Relaxed surfaces of YAuS2 (R-3m)

Miller indices refer to the conventional cell with roughly a = 4.1 Å, c = 22.1 Å. A slab's termination, or an adsorbate's site, needn't be the most stable one. Unless it was free, the lattice is the bulk crystal's, which may come from another functional.

A (01-12) slab (5 Au, 10 S and 5 Y atoms), relaxed in r2SCAN:
20
Lattice="4.0975 0 0 0 7.7204 0 0 0 30.2114" pbc="T T F"
S 0 0.738 7.723
Au 0 2.894 8.502
Y 2.049 7.039 8.602
S 0 5.155 8.945
S 2.049 7.181 11.237
Y 0 5.421 11.675
Au 2.049 1.643 11.845
S 2.049 3.826 12.448
S 0 6.142 14.368
Au 0 0.598 15.106
Y 2.049 4.458 15.106
S 0 2.775 15.844
S 2.049 5.091 17.763
Au 2.049 7.274 18.366
Y 0 3.496 18.536
S 2.049 1.736 18.975
S 0 3.762 21.266
Y 2.049 1.877 21.609
Au 0 6.023 21.709
S 0 0.458 22.489

A (01-15) slab (12 Au, 24 S and 12 Y atoms), relaxed in r2SCAN:
48
Lattice="8.195 0 0 2.0488 9.4333 0 0 0 31.8871" pbc="T T F"
S 6.175 4.528 8.825
S 2.009 4.653 8.801
S 6.128 1.061 9.021
S 2.07 1.102 9.064
Y 4.022 2.938 9.337
Y 8.262 2.89 9.33
Au 8.142 8.169 9.344
Au 6.332 6.28 10.305
Au 1.851 6.36 10.316
Y 2.051 0.416 11.622
Y 6.137 0.506 11.763
S 6.158 8.029 11.83
S 4.064 2.296 11.908
S 8.22 2.278 11.909
S 2.025 8.068 11.871
Au 4.06 4.102 13.3
Au 8.229 4.118 13.254
S 2.066 0.156 14.419
S 6.128 0.17 14.509
S 4.082 5.954 14.626
S 8.211 5.957 14.596
Y 2.051 7.813 14.612
Y 6.145 7.768 14.573
Au 2.084 1.912 15.891
Au 6.111 1.915 15.996
Y 8.193 5.447 17.276
Y 4.099 5.492 17.314
S 2.032 7.303 17.291
S 6.162 7.307 17.261
S 2.067 3.658 17.378
S 6.129 3.671 17.468
Au 2.015 9.143 18.633
Au 6.184 9.159 18.587
S 4.131 1.531 19.979
S 8.17 1.549 19.978
S 8.218 5.193 20.016
Y 2.058 3.321 20.124
S 4.085 5.231 20.057
Y 6.144 3.411 20.265
Au 8.393 6.9 21.571
Au 3.912 6.981 21.582
Y 4.173 0.889 22.55
Au 2.102 5.091 22.543
Y 8.128 0.937 22.557
S 6.125 2.726 22.824
S 2.067 2.766 22.866
S 8.235 8.607 23.086
S 4.068 8.732 23.062

A (0001) slab (4 Au, 8 S and 4 Y atoms), relaxed in r2SCAN:
16
Lattice="4.0975 0 0 0 7.0971 0 0 0 29.9981" pbc="T T F"
Au 0 2.324 9.358
S 2.049 3.603 9.701
S 0 7.042 9.874
Y 2.049 1.114 11.344
Y 0 4.742 11.301
S 0 2.387 12.721
S 2.049 5.85 12.706
Au 0 2.451 15.003
Au 2.049 5.829 14.995
S 0 2.43 17.292
S 2.049 5.893 17.277
Y 0 0.069 18.654
Y 2.049 3.538 18.697
S 2.049 1.238 20.124
S 0 4.677 20.297
Au 2.049 5.956 20.64
